Relaxed structures from a DFT study of the aqueous equilibrium [Mg(H2O)6]²⁺ + C2O4²⁻ ⇌ [Mg(C2O4)(H2O)4] + 2 H2O; ligand, in any protonation state: oxalate

They can include metastable forms and fragments. Learned potentials proposed many of the starting structures.

A dissolved species (2 C, 8 H, 1 Mg and 8 O atoms, singlet), relaxed in B3LYP-D4 in a continuum of water:
19
pbc="F F F"
Mg 0.131 0.051 -0.188
O -0.109 -1.123 1.469
C -0.932 -0.683 2.338
O -1.231 -1.235 3.408
C -1.604 0.694 1.967
O -1.23 1.182 0.852
O -2.423 1.197 2.752
O 1.512 -1.203 -1.13
O 1.779 1.037 0.688
O -1.383 -1.006 -1.212
O 0.183 1.462 -1.723
H 2.426 -0.922 -1.292
H 1.26 -1.746 -1.893
H 2.298 0.56 1.354
H 2.429 1.488 0.126
H -1.617 -1.886 -0.879
H -1.348 -1.095 -2.178
H 0.449 1.191 -2.616
H -0.589 2.037 -1.844

A dissolved species (2 C, 6 H, 1 Mg and 7 O atoms, singlet), relaxed in B3LYP-D4 in a continuum of water:
16
pbc="F F F"
Mg 0.177 -0.219 0.17
O 0.208 1.184 -1.294
C -0.83 1.925 -1.35
O -1.034 2.843 -2.155
C -1.921 1.592 -0.264
O -1.611 0.627 0.517
O -2.967 2.251 -0.227
O 0.38 -1.748 -1.145
O 1.935 0.42 0.952
O -0.082 -1.486 1.765
H 0.648 -1.612 -2.068
H 0.6 -2.665 -0.921
H 2.572 0.947 0.445
H 2.442 -0.05 1.632
H -0.978 -1.728 2.051
H 0.462 -2.28 1.892

A dissolved species (2 C, 10 H, 1 Mg and 9 O atoms, singlet), relaxed in B3LYP-D4 in a continuum of water:
22
pbc="F F F"
Mg 0.249 0.485 0.177
O -0.789 -2.998 -0.969
C -1.707 -2.149 -0.805
O -2.408 -1.626 -1.712
C -1.939 -1.641 0.632
O -1.239 -0.635 0.986
O -2.778 -2.222 1.346
O 1.299 -1.204 -0.535
O -0.663 2.271 0.804
O 1.238 0.447 2.026
O 1.811 1.623 -0.632
O -0.794 0.692 -1.634
H -0.277 0.814 -2.444
H 2.204 0.532 2.056
H 2.038 -1.515 0.01
H 2.045 2.479 -0.24
H -0.958 2.912 0.139
H -1.457 -0.004 -1.839
H 2.653 1.196 -0.858
H -0.27 2.795 1.519
H 1.018 -0.263 2.65
H 0.722 -1.99 -0.677

A dissolved species (2 C, 8 H, 1 Mg and 8 O atoms, singlet), relaxed in B3LYP-D4 in a continuum of water:
19
pbc="F F F"
Mg 0.017 -0.201 0.107
O -1.233 1.092 -0.864
C -0.774 2.268 -1.044
O -1.36 3.204 -1.607
C 0.679 2.499 -0.477
O 1.197 1.48 0.085
O 1.208 3.614 -0.607
O -0.848 0.3 1.966
O -1.283 -1.838 0.067
O 1.5 -1.241 1.139
O 0.797 -0.901 -1.725
H -1.784 0.552 1.989
H -1.673 -2.19 0.882
H 2.42 -0.95 1.037
H 0.242 -0.817 -2.517
H 1.193 -1.785 -1.778
H -0.711 -0.269 2.74
H -1.113 -2.605 -0.502
H 1.527 -2.211 1.109

A dissolved species with 12 outer waters (2 C, 32 H, 1 Mg and 20 O atoms, singlet), relaxed in B3LYP-D4 in a continuum of water:
55
pbc="F F F"
Mg 0.489 -0.383 0.543
O -0.965 0.808 -0.312
C -0.759 2.062 -0.299
O -1.384 2.911 -0.957
C 0.412 2.508 0.642
O 1.062 1.541 1.148
O 0.628 3.716 0.832
O -0.577 -0.832 2.301
O -0.438 -2.097 -0.174
O 2.234 -1.1 1.381
O 1.572 -0.257 -1.272
H -1.564 -0.75 2.228
H -0.435 -2.876 0.417
H 2.563 -0.682 2.199
H 1.005 -0.105 -2.064
H 2.028 -1.109 -1.448
H -0.313 -0.417 3.163
H -0.354 -2.412 -1.103
H 2.415 -2.073 1.409
O -0.173 -3.604 2.146
H -0.344 -2.675 2.425
H -0.858 -4.145 2.565
O 0.288 0.302 4.611
H 1.183 0.564 4.286
H 0.45 -0.364 5.297
O -3.336 -0.364 -0.811
H -3.141 -1.229 -1.201
H -2.452 0.076 -0.721
O -0.337 5.453 -3.141
H -0.006 6.262 -3.555
H -0.347 5.653 -2.174
O -0.424 5.91 -0.41
H 0.17 6.614 -0.109
H -0.088 5.088 0.026
O 2.585 0.959 3.291
H 3.298 1.553 3.568
H 2.137 1.396 2.525
O 2.393 -2.93 -1.672
H 3.112 -3.223 -2.251
H 1.567 -3.031 -2.199
O 2.416 -3.778 1.021
H 1.501 -3.907 1.343
H 2.341 -3.614 0.054
O -0.104 -2.7 -2.814
H -0.71 -3.262 -3.319
H -0.191 -1.785 -3.181
O -3.27 -0.651 1.962
H -3.396 -0.612 0.983
H -3.725 -1.459 2.244
O -2.353 1.474 -3.134
H -2.985 0.859 -2.725
H -2.078 2.053 -2.382
O -0.105 -0.05 -3.478
H 0.288 0.21 -4.325
H -0.925 0.504 -3.379
